Relaxed structures: Ge/CdS on MgS0.6875Se0.3125(110)

Each layer is strained to the substrate's lattice, and an alloy is one quasirandom cell.

Bulk CdS, strained in its (110) plane (CdS), relaxed in r2SCAN+rVV10:
{"group": "Imm2", "cell": {"a": 4.057, "b": 4.246, "c": 5.737}, "sites": [["Cd", "2b", 0, 0.5, 0.0057], ["S", "2a", 0, 0, 0.2443]]}

A superlattice of the two layers (8 Cd, 16 Ge and 8 S atoms), relaxed in r2SCAN:
32
Lattice="4.0567 0 0 0 5.737 0 0 0 32.8683" pbc="T T T"
Ge 2.028 4.485 0.978
Ge 0 0.133 1.059
Ge 0 1.728 2.949
Ge 2.028 3.139 3.009
Ge 0 0.254 4.933
Ge 2.028 4.573 4.993
Ge 0 1.708 6.924
Ge 2.028 3.128 6.975
Ge 0 0.26 8.91
Ge 2.028 4.578 8.961
Ge 0 1.707 10.892
Ge 2.028 3.125 10.952
Ge 0 0.272 12.876
Ge 2.028 4.598 12.936
Ge 2.028 3.002 14.825
Ge 0 1.618 14.906
S 2.028 4.077 16.9
Cd 0 5.693 16.856
Cd 2.028 2.612 19.029
S 0 1.124 19.118
S 2.028 3.99 21.155
Cd 0 5.49 21.235
S 0 1.128 23.343
Cd 2.028 2.629 23.283
S 2.028 3.997 25.409
Cd 0 5.498 25.469
Cd 2.028 2.621 27.517
S 0 1.122 27.598
S 2.028 3.992 29.634
Cd 0 5.48 29.723
S 0 1.208 31.853
Cd 2.028 2.824 31.896
